Relaxed surfaces of AuIn2 (Fm-3m)

Miller indices refer to the conventional cell with roughly a = 6.5 Å. A slab's termination, or an adsorbate's site, needn't be the most stable one. Unless it was free, the lattice is the bulk crystal's, which may come from another functional.

A (111) slab (3 Au and 6 In atoms), relaxed in RPBE:
9
Lattice="4.7943 0 0 -2.3972 4.152 0 0 0 24.1264" pbc="T T F"
In 2.397 1.384 7.18
Au 0 0 8.153
In 0 2.768 9.086
In 0 0 11.081
Au 0 2.768 12.063
In 2.397 1.384 13.045
In 0 2.768 15.041
Au 2.397 1.384 15.973
In 0 0 16.946

A (111) slab with CO2H added as an adsorbate (9 Au, 1 C, 1 H, 18 In and 2 O atoms), relaxed in RPBE with the first 15 atoms held:
31
Lattice="0 8.304 0 -7.1915 4.152 0 0 0 24.1264" pbc="T T F"
In -2.397 1.384 5.93
In -4.794 5.536 5.93
In 0 5.536 5.93
Au 0 0 6.903
Au -2.397 4.152 6.903
Au -4.794 8.304 6.903
In -4.794 2.768 7.836
In 0 2.768 7.836
In -2.397 6.92 7.836
In 0 0 9.831
In -2.397 4.152 9.831
In -4.794 8.304 9.831
Au -4.794 2.768 10.813
Au 0 2.768 10.813
Au -2.397 6.92 10.813
In -4.789 5.538 11.754
In -0.001 5.533 11.763
In -2.402 9.689 11.755
In -4.798 2.771 13.794
In -0.001 2.765 13.794
In -2.394 6.921 13.799
Au -4.786 5.539 14.674
Au -0.001 5.534 14.685
Au -2.406 9.689 14.666
In 0 0.01 15.623
In -2.389 4.137 15.764
In -4.802 8.305 15.756
C -0.001 0.241 17.918
O -0.397 1.215 18.527
O -6.671 11.593 18.556
H -6.701 11.789 19.521

A (111) slab with CO2H added as an adsorbate (9 Au, 1 C, 1 H, 18 In and 2 O atoms), relaxed in RPBE with the first 15 atoms held:
31
Lattice="0 8.304 0 -7.1915 4.152 0 0 0 24.1264" pbc="T T F"
In -2.397 1.384 5.93
In -4.794 5.536 5.93
In 0 5.536 5.93
Au 0 0 6.903
Au -2.397 4.152 6.903
Au -4.794 8.304 6.903
In -4.794 2.768 7.836
In 0 2.768 7.836
In -2.397 6.92 7.836
In 0 0 9.831
In -2.397 4.152 9.831
In -4.794 8.304 9.831
Au -4.794 2.768 10.813
Au 0 2.768 10.813
Au -2.397 6.92 10.813
In -2.394 1.382 11.752
In -7.19 9.692 11.751
In -4.803 5.532 11.884
In -4.738 2.86 13.75
In -7.088 6.92 13.748
In -2.508 6.85 13.727
Au -2.376 1.432 14.657
Au -7.139 9.679 14.655
Au -4.762 5.557 14.998
In -0.143 8.218 15.47
In -2.2 4.103 15.739
In -4.736 8.496 15.729
C -5.188 5.306 17.125
O -6.193 4.721 17.573
O -4.305 5.826 18.028
H -4.662 5.618 18.923

A (111) slab with CO2H added as an adsorbate (9 Au, 1 C, 1 H, 18 In and 2 O atoms), relaxed in RPBE with the first 15 atoms held:
31
Lattice="0 8.304 0 -7.1915 4.152 0 0 0 24.1264" pbc="T T F"
In -2.397 1.384 5.93
In -4.794 5.536 5.93
In 0 5.536 5.93
Au 0 0 6.903
Au -2.397 4.152 6.903
Au -4.794 8.304 6.903
In -4.794 2.768 7.836
In 0 2.768 7.836
In -2.397 6.92 7.836
In 0 0 9.831
In -2.397 4.152 9.831
In -4.794 8.304 9.831
Au -4.794 2.768 10.813
Au 0 2.768 10.813
Au -2.397 6.92 10.813
In -2.398 1.386 11.729
In -4.772 5.512 11.803
In -0.013 5.562 11.752
In -7.118 6.937 13.703
In -2.487 7 13.832
In -4.79 10.991 13.835
Au -2.325 1.431 14.635
Au -0.033 5.587 14.651
Au -4.79 5.511 14.767
In -2.342 4.149 15.616
In -0.002 0.034 15.801
In -5.299 8.082 16.242
O -0.016 3.313 17.841
O -2.144 4.149 17.848
C -1.048 3.757 18.401
H -1.06 3.823 19.512

A (111) slab (9 Au and 18 In atoms), relaxed in RPBE with the first 15 atoms held:
27
Lattice="0 8.304 0 -7.1915 4.152 0 0 0 24.1264" pbc="T T F"
In -2.397 1.384 5.93
In -4.794 5.536 5.93
In 0 5.536 5.93
Au 0 0 6.903
Au -2.397 4.152 6.903
Au -4.794 8.304 6.903
In -4.794 2.768 7.836
In 0 2.768 7.836
In -2.397 6.92 7.836
In 0 0 9.831
In -2.397 4.152 9.831
In -4.794 8.304 9.831
Au -4.794 2.768 10.813
Au 0 2.768 10.813
Au -2.397 6.92 10.813
In -2.399 1.384 11.793
In -4.798 5.528 11.793
In -0.01 5.536 11.793
In -0.025 2.754 13.774
In -2.437 6.908 13.778
In -4.827 11.046 13.778
Au -4.831 5.512 14.725
Au -0.041 5.519 14.724
Au -2.433 9.669 14.724
In -2.435 4.131 15.768
In -4.838 8.282 15.775
In -0.039 8.286 15.767
